Relaxed point defects in Cu2HgSnTeS3 (Cm)

Each is one defect in a periodic cell, named by the atoms that it adds and removes. Nearby atoms may have rearranged, and its site needn't be the most stable one. Unless it was free, the lattice is the bulk crystal's, which may come from another functional.

Ag in place of one Sn atom (AgCu12Hg6S18Sn5Te6, charge -3), loosely relaxed in r2SCAN:
48
Lattice="-3.9764 -8.1271 5.6616 3.9764 -8.1271 -5.6616 8.2226 -4.0635 5.6567" pbc="T T T"
S 4.087 -12.148 -1.448
Te 4.037 -8.127 -1.345
Cu 4.114 -13.928 -0.011
Cu 4.058 -10.345 -0.022
Cu 4.078 -5.9 0.014
Cu 0.04 -1.801 0.045
Cu 8.092 -9.999 0.1
S 6.119 -14.324 0.976
S 2.058 -14.187 1.108
S 10.172 -14.143 1.104
S 10.147 -10.319 1.12
S 2.021 -10.25 1.115
S 2.026 -6.003 1.118
S 2.066 -2.087 1.12
S 6.044 -10.141 1.199
S 6.048 -6.127 1.198
Ag 5.831 -16.309 2.547
Hg 6.178 -12.523 2.604
Sn 1.979 -12.232 2.612
Sn 5.99 -8.134 2.582
Sn 1.981 -4.029 2.63
Sn 10.069 -12.238 2.674
Hg 2.154 -8.168 2.671
Hg 2.485 -16.182 2.781
S 0.086 -12.241 4.204
S 8.211 -12.2 4.291
S 4.203 -8.119 4.273
Te 7.934 -16.272 4.37
Te 4.091 -12.181 4.362
Te -0.018 -8.101 4.395
Te 8.113 -8.1 4.353
Te 4.109 -4.046 4.353
S 4.226 -16.28 4.497
Cu 8.228 -18.46 5.642
Cu 8.208 -14.073 5.622
Cu 0.1 -10.419 5.595
Cu 8.218 -10.347 5.638
Cu 4.176 -6.293 5.629
Cu 4.091 -14.398 5.701
Cu 4.212 -9.917 5.677
S 2.128 -10.099 6.587
S 6.164 -14.113 6.77
S 6.202 -10.244 6.784
Hg 6.282 -16.285 8.239
Sn 6.096 -12.186 8.313
Hg 2.235 -11.845 8.268
Hg 6.129 -8.114 8.44
S 4.25 -12.191 9.943

Ag in place of one Sn atom (AgCu12Hg6S18Sn5Te6, charge -1, atomic moments summing to 1.6 μB), loosely relaxed in r2SCAN:
48
Lattice="-3.9764 -8.1271 5.6616 3.9764 -8.1271 -5.6616 8.2226 -4.0635 5.6567" pbc="T T T"
S 4.059 -12.169 -1.418
Te 4.011 -8.122 -1.324
Cu 0.031 -14.396 -0.037
Cu 4.124 -13.954 0.015
Cu 4.058 -10.347 -0.023
Cu 4.096 -5.894 -0.002
Cu 0.048 -1.791 0.036
Cu 8.11 -9.961 0.066
S 6.132 -14.314 1.005
S 2.041 -14.154 1.112
S 10.176 -14.147 1.108
S 2.004 -10.252 1.1
S 10.156 -10.288 1.123
S 2.039 -6.006 1.108
S 2.07 -2.106 1.134
S 6.052 -10.115 1.167
S 6.06 -6.154 1.18
Ag 5.801 -16.292 2.538
Hg 6.199 -12.415 2.57
Sn 1.956 -12.208 2.628
Sn 6.006 -8.139 2.614
Sn 1.956 -4.058 2.64
Sn 10.066 -12.226 2.655
Hg 2.134 -8.14 2.655
Hg 2.381 -16.247 2.756
S 0.094 -12.205 4.249
Te 7.913 -16.272 4.35
S 8.212 -12.199 4.279
S 4.185 -8.125 4.262
S 4.206 -16.261 4.444
Te 4.099 -12.213 4.358
Te 0.001 -8.116 4.41
Te 8.127 -8.099 4.379
Te 4.101 -4.028 4.36
Cu 8.213 -14.078 5.623
Cu 8.219 -10.353 5.632
Cu 4.22 -9.955 5.631
Cu 4.166 -6.283 5.622
Cu 4.106 -14.422 5.695
Cu 0.17 -10.398 5.665
S 2.198 -10.095 6.656
S 6.166 -14.117 6.787
S 6.208 -10.24 6.786
Hg 2.207 -11.983 8.225
Hg 6.28 -16.279 8.279
Sn 6.091 -12.178 8.318
Hg 6.137 -8.119 8.428
S 4.237 -12.193 9.938

Ag in place of one Sn atom (AgCu12Hg6S18Sn5Te6, charge +1), loosely relaxed in r2SCAN:
48
Lattice="-3.9764 -8.1271 5.6616 3.9764 -8.1271 -5.6616 8.2226 -4.0635 5.6567" pbc="T T T"
S 4.057 -12.184 -1.407
Te 4.023 -8.122 -1.322
Cu 0.089 -14.377 -0.065
Cu 4.143 -13.968 0.017
Cu 4.079 -10.356 -0.035
Cu 0.019 -10.009 -0.029
Cu 8.132 -9.929 0.04
Cu 4.116 -5.896 -0.021
Cu 0.057 -1.782 0.026
S 6.142 -14.3 1.023
S 2.056 -14.135 1.117
S 10.185 -14.15 1.107
S 10.187 -10.271 1.113
S 2.018 -10.25 1.086
S 6.071 -10.098 1.148
S 2.058 -6.011 1.1
S 2.084 -2.115 1.134
S 6.086 -6.16 1.163
Ag 5.853 -16.297 2.526
Hg 6.229 -12.342 2.552
Sn 1.951 -12.19 2.636
Sn 10.096 -12.216 2.647
Hg 2.145 -8.124 2.636
Sn 6.029 -8.133 2.632
Sn 1.966 -4.071 2.64
Hg 2.363 -16.271 2.73
Te 7.928 -16.261 4.34
S 0.097 -12.2 4.262
S 8.231 -12.207 4.269
S 4.19 -8.127 4.265
S 4.227 -16.244 4.411
Te 4.119 -12.211 4.354
Te 0.032 -8.127 4.416
Te 8.16 -8.104 4.4
Te 4.107 -4.017 4.367
Cu 8.236 -10.372 5.627
Cu 4.234 -9.968 5.626
Cu 4.162 -6.278 5.625
Cu 4.133 -14.419 5.663
Cu 0.215 -10.405 5.672
S 2.237 -10.113 6.685
S 6.184 -14.113 6.79
S 6.227 -10.241 6.788
Hg 2.21 -12.058 8.214
Hg 6.278 -16.275 8.272
Sn 6.116 -12.176 8.329
Hg 6.153 -8.115 8.415
S 4.253 -12.182 9.943

Ag in place of one Sn atom (AgCu12Hg6S18Sn5Te6, charge -2, atomic moments summing to 0.8 μB), loosely relaxed in r2SCAN:
48
Lattice="-3.9764 -8.1271 5.6616 3.9764 -8.1271 -5.6616 8.2226 -4.0635 5.6567" pbc="T T T"
S 4.071 -12.143 -1.448
Te 4.027 -8.136 -1.335
Cu 0.03 -14.396 -0.001
Cu 4.13 -13.917 -0.023
Cu 4.062 -10.348 -0.018
Cu 4.083 -5.913 -0.002
Cu 0.045 -1.79 0.036
Cu 8.091 -9.976 0.095
S 6.115 -14.327 0.98
S 2.075 -14.178 1.124
S 10.174 -14.14 1.105
S 10.155 -10.305 1.119
S 2.021 -10.246 1.116
S 2.032 -6.006 1.116
S 2.071 -2.091 1.122
S 6.048 -10.132 1.195
S 6.045 -6.136 1.199
Ag 5.856 -16.302 2.545
Hg 6.177 -12.492 2.598
Sn 1.97 -12.22 2.618
Sn 6.003 -8.134 2.603
Sn 1.968 -4.037 2.627
Sn 10.063 -12.232 2.664
Hg 2.142 -8.158 2.668
Hg 2.439 -16.202 2.771
S 0.085 -12.237 4.219
S 8.206 -12.204 4.284
S 4.197 -8.118 4.268
Te 7.942 -16.275 4.373
Te 4.094 -12.212 4.379
Te -0.015 -8.095 4.405
Te 8.122 -8.095 4.371
Te 4.11 -4.034 4.364
S 4.218 -16.277 4.467
Cu 8.213 -14.071 5.627
Cu 0.123 -10.413 5.592
Cu 8.219 -10.351 5.632
Cu 4.209 -9.943 5.641
Cu 4.163 -6.286 5.628
Cu 4.09 -14.428 5.719
S 2.144 -10.089 6.599
S 6.171 -14.123 6.779
S 6.202 -10.244 6.778
Hg 6.277 -16.287 8.257
Sn 6.082 -12.182 8.306
Hg 2.224 -11.886 8.253
Hg 6.118 -8.123 8.426
S 4.24 -12.178 9.945

Ag in place of one Sn atom (AgCu12Hg6S18Sn5Te6, atomic moments summing to 0.8 μB), loosely relaxed in r2SCAN:
48
Lattice="-3.9764 -8.1271 5.6616 3.9764 -8.1271 -5.6616 8.2226 -4.0635 5.6567" pbc="T T T"
S 4.045 -12.169 -1.419
Te 4.015 -8.128 -1.314
Cu 0.052 -14.399 -0.024
Cu 4.135 -13.946 0.008
Cu 4.061 -10.354 -0.024
Cu 4.097 -5.901 -0.013
Cu 0.051 -1.786 0.031
Cu 8.108 -9.945 0.056
S 6.13 -14.316 1.009
S 2.055 -14.149 1.123
S 10.176 -14.148 1.107
S 10.159 -10.279 1.118
S 2.006 -10.246 1.101
S 2.037 -6.01 1.105
S 2.076 -2.11 1.133
S 6.055 -10.109 1.163
S 6.058 -6.154 1.178
Ag 5.829 -16.288 2.54
Hg 6.184 -12.393 2.564
Sn 1.95 -12.199 2.632
Sn 10.065 -12.222 2.648
Sn 6.013 -8.137 2.626
Sn 1.949 -4.063 2.638
Hg 2.363 -16.257 2.741
Hg 2.124 -8.132 2.652
S 0.087 -12.206 4.255
S 8.203 -12.21 4.268
S 4.181 -8.124 4.259
S 4.204 -16.256 4.423
Te 7.927 -16.274 4.359
Te 4.101 -12.222 4.376
Te 0.002 -8.111 4.42
Te 8.136 -8.105 4.397
Te 4.096 -4.023 4.372
Cu 8.22 -14.072 5.626
Cu 8.214 -10.375 5.63
Cu 4.214 -9.958 5.623
Cu 4.159 -6.283 5.622
Cu 4.107 -14.44 5.703
Cu 0.192 -10.401 5.655
S 2.204 -10.09 6.665
S 6.171 -14.119 6.789
S 6.206 -10.241 6.786
Hg 2.192 -12.003 8.222
Hg 6.272 -16.276 8.279
Sn 6.089 -12.177 8.32
Hg 6.125 -8.121 8.415
S 4.231 -12.183 9.942

Ag in place of one Sn atom (AgCu12Hg6S18Sn5Te6, charge +1), loosely relaxed in HSE06:
48
Lattice="-3.9764 -8.1271 5.6616 3.9764 -8.1271 -5.6616 8.2226 -4.0635 5.6567" pbc="T T T"
S 4.057 -12.183 -1.466
Te 4.007 -8.125 -1.318
Cu 0.091 -14.398 -0.043
Cu 4.159 -13.966 0.001
Cu 4.089 -10.368 -0.024
Cu 8.107 -9.912 0.016
Cu 0.014 -6.335 -0.005
Cu 4.098 -5.88 -0.035
Cu 0.049 -1.792 0.012
S 6.164 -14.294 1.044
S 2.063 -14.11 1.139
S 2.017 -10.253 1.118
S 10.178 -10.271 1.147
S 2.057 -5.992 1.143
S 10.191 -14.139 1.151
S 6.073 -10.08 1.187
S 6.086 -6.172 1.194
S 2.1 -2.116 1.167
Ag 5.854 -16.285 2.52
Hg 6.222 -12.323 2.553
Sn 1.971 -12.179 2.636
Sn 10.106 -12.202 2.649
Hg 2.122 -8.108 2.64
Sn 6.064 -8.125 2.646
Sn 1.978 -4.057 2.646
Hg 2.309 -16.267 2.727
S 0.109 -12.182 4.201
S 8.237 -12.21 4.21
S 4.199 -8.127 4.197
Te 7.917 -16.285 4.325
S 4.233 -16.237 4.345
Te 4.114 -12.238 4.343
Te 0.011 -8.132 4.409
Te 8.134 -8.126 4.389
Te 4.099 -4.018 4.361
Cu 8.243 -14.085 5.597
Cu 4.22 -9.97 5.598
Cu 4.184 -6.291 5.624
Cu 4.145 -14.456 5.692
Cu 0.244 -10.405 5.685
S 2.259 -10.114 6.726
S 6.196 -14.105 6.825
S 6.213 -10.249 6.821
Hg 2.205 -12.078 8.225
Hg 6.257 -16.262 8.283
Sn 6.123 -12.174 8.329
Hg 6.143 -8.107 8.407
S 4.255 -12.187 9.887

Ag in place of one Sn atom (AgCu12Hg6S18Sn5Te6, atomic moments summing to 0.8 μB), relaxed in HSE06:
48
Lattice="-3.9764 -8.1271 5.6616 3.9764 -8.1271 -5.6616 8.2226 -4.0635 5.6567" pbc="T T T"
S 4.043 -12.165 -1.481
Te 3.989 -8.136 -1.307
Cu 0.067 -14.417 -0.005
Cu 4.145 -13.945 -0.022
Cu 4.079 -10.373 -0.007
Cu 8.092 -9.922 0.035
Cu 4.078 -5.888 -0.024
Cu 0.033 -1.788 0.014
S 6.143 -14.305 1.024
S 2.02 -10.253 1.148
S 2.068 -14.133 1.156
S 10.176 -14.136 1.153
S 10.16 -10.288 1.154
S 6.068 -10.094 1.203
S 6.065 -6.163 1.204
S 2.037 -5.993 1.154
S 2.08 -2.109 1.164
Ag 5.844 -16.273 2.526
Hg 6.177 -12.376 2.564
Sn 1.97 -12.196 2.639
Sn 6.044 -8.127 2.634
Sn 1.958 -4.046 2.643
Sn 10.086 -12.213 2.66
Hg 2.096 -8.119 2.659
Hg 2.305 -16.256 2.752
S 0.09 -12.201 4.189
S 8.213 -12.215 4.214
S 4.191 -8.121 4.191
Te 7.923 -16.289 4.357
S 4.217 -16.248 4.353
Te 4.094 -12.241 4.364
Te -0.026 -8.121 4.409
Te 8.118 -8.125 4.389
Te 4.087 -4.021 4.366
Cu 8.229 -14.075 5.618
Cu 4.195 -9.954 5.595
Cu 4.174 -6.298 5.622
Cu 4.119 -14.462 5.71
Cu 0.2 -10.412 5.651
Cu 8.219 -10.402 5.655
S 2.207 -10.094 6.69
S 6.18 -14.109 6.827
S 6.192 -10.25 6.822
Hg 2.184 -12.017 8.226
Hg 6.248 -16.268 8.282
Sn 6.105 -12.174 8.326
Hg 6.109 -8.114 8.407
S 4.233 -12.182 9.88

Ag in place of one Sn atom (AgCu12Hg6S18Sn5Te6, charge -1, atomic moments summing to 1.6 μB), loosely relaxed in HSE06:
48
Lattice="-3.9764 -8.1271 5.6616 3.9764 -8.1271 -5.6616 8.2226 -4.0635 5.6567" pbc="T T T"
S 4.048 -12.166 -1.481
Te 3.997 -8.13 -1.316
Cu 0.048 -14.41 -0.016
Cu 4.129 -13.953 -0.015
Cu 4.076 -10.367 -0.008
Cu 8.088 -9.949 0.046
Cu 0.002 -6.321 0.003
Cu 4.073 -5.889 -0.02
Cu 0.034 -1.796 0.024
S 6.152 -14.302 1.011
S 2.059 -14.134 1.141
S 10.177 -14.138 1.155
S 2.025 -10.263 1.15
S 10.158 -10.289 1.158
S 6.059 -10.097 1.209
S 6.06 -6.164 1.204
S 2.037 -5.987 1.157
S 2.08 -2.11 1.169
Ag 5.81 -16.273 2.528
Hg 6.192 -12.401 2.565
Sn 1.971 -12.204 2.634
Sn 6.031 -8.126 2.622
Sn 1.963 -4.045 2.649
Sn 10.085 -12.216 2.662
Hg 2.108 -8.127 2.658
Hg 2.323 -16.239 2.766
S 0.091 -12.209 4.177
S 8.219 -12.203 4.22
S 4.184 -8.127 4.193
S 4.208 -16.252 4.39
Te 7.929 -16.284 4.356
Te 4.091 -12.225 4.351
Te -0.011 -8.121 4.4
Te 8.123 -8.121 4.378
Te 4.082 -4.031 4.36
Cu 8.228 -14.078 5.611
Cu 4.207 -9.956 5.603
Cu 4.187 -6.302 5.62
Cu 4.114 -14.437 5.712
Cu 0.176 -10.417 5.656
S 2.2 -10.096 6.669
S 6.18 -14.105 6.816
S 6.201 -10.25 6.828
Hg 2.196 -11.993 8.23
Hg 6.258 -16.264 8.279
Sn 6.097 -12.178 8.319
Hg 6.123 -8.111 8.423
S 4.239 -12.191 9.884

Ag in place of one Sn atom (AgCu12Hg6S18Sn5Te6, charge -2, atomic moments summing to 0.8 μB), loosely relaxed in HSE06:
48
Lattice="-3.9764 -8.1271 5.6616 3.9764 -8.1271 -5.6616 8.2226 -4.0635 5.6567" pbc="T T T"
S 4.069 -12.132 -1.511
Te 4.006 -8.141 -1.323
Cu 4.11 -13.914 -0.064
Cu 0.046 -14.396 -0.003
Cu 4.082 -10.366 0.003
Cu 0.006 -6.315 -0.003
Cu 4.072 -5.906 -0.016
Cu 0.033 -1.792 0.021
Cu 8.069 -9.973 0.079
S 6.108 -14.313 0.971
S 10.175 -14.13 1.146
S 2.081 -14.166 1.161
S 2.045 -10.259 1.175
S 10.161 -10.309 1.158
S 6.055 -10.116 1.242
S 6.051 -6.146 1.231
S 2.036 -5.99 1.16
S 2.076 -2.098 1.164
Ag 5.889 -16.285 2.535
Hg 6.174 -12.486 2.589
Sn 1.982 -12.222 2.627
Sn 6.031 -8.123 2.614
Sn 1.981 -4.03 2.637
Sn 10.083 -12.226 2.668
Hg 2.12 -8.142 2.672
Hg 2.381 -16.19 2.787
S 0.084 -12.234 4.155
S 8.212 -12.205 4.223
S 4.194 -8.117 4.202
S 4.213 -16.282 4.409
Te 7.953 -16.273 4.381
Te 4.084 -12.226 4.368
Te -0.025 -8.106 4.389
Te 8.124 -8.115 4.36
Te 4.095 -4.038 4.361
Cu 8.222 -14.06 5.628
Cu 0.133 -10.43 5.601
Cu 4.2 -9.949 5.604
Cu 4.173 -6.301 5.637
Cu 4.09 -14.451 5.718
S 2.157 -10.086 6.61
S 6.17 -14.107 6.808
S 6.199 -10.255 6.815
Hg 6.255 -16.276 8.251
Sn 6.093 -12.178 8.306
Hg 2.21 -11.89 8.259
Hg 6.102 -8.117 8.433
S 4.245 -12.178 9.884

Ag in place of one Sn atom (AgCu12Hg6S18Sn5Te6, charge -3), loosely relaxed in HSE06:
48
Lattice="-3.9764 -8.1271 5.6616 3.9764 -8.1271 -5.6616 8.2226 -4.0635 5.6567" pbc="T T T"
S 4.088 -12.131 -1.515
Te 4.019 -8.142 -1.341
Cu 4.098 -13.922 -0.057
Cu 0.029 -14.4 -0.003
Cu 4.08 -10.363 0.002
Cu 0.005 -6.302 0
Cu 4.067 -5.906 -0.014
Cu 0.031 -1.803 0.025
Cu 8.061 -10.004 0.082
S 6.116 -14.3 0.959
S 10.181 -14.127 1.15
S 2.076 -14.168 1.155
S 2.041 -10.255 1.172
S 10.149 -10.321 1.156
S 6.037 -6.135 1.237
S 2.033 -5.989 1.161
S 2.068 -2.097 1.162
S 6.045 -10.126 1.253
Ag 5.852 -16.282 2.526
Hg 6.172 -12.532 2.603
Sn 1.998 -12.224 2.622
Sn 6.016 -8.124 2.587
Sn 2.005 -4.026 2.64
Sn 10.086 -12.226 2.676
Hg 2.134 -8.149 2.681
Hg 2.444 -16.169 2.802
Hg 10.093 -16.232 2.792
S 0.08 -12.251 4.125
S 8.218 -12.196 4.231
S 4.201 -8.121 4.203
Te 8.116 -8.112 4.341
Te 4.107 -4.064 4.349
Te 7.943 -16.279 4.379
Te 4.088 -12.201 4.353
Te -0.025 -8.117 4.386
S 4.219 -16.277 4.459
Cu 8.214 -14.069 5.614
Cu 0.097 -10.452 5.593
Cu 4.199 -9.931 5.633
Cu 4.194 -6.317 5.642
Cu 4.084 -14.409 5.725
S 2.125 -10.102 6.585
S 6.168 -14.093 6.81
S 6.197 -10.254 6.819
Hg 6.253 -16.276 8.23
Sn 6.109 -12.174 8.314
Hg 2.214 -11.829 8.28
S 4.255 -12.189 9.884
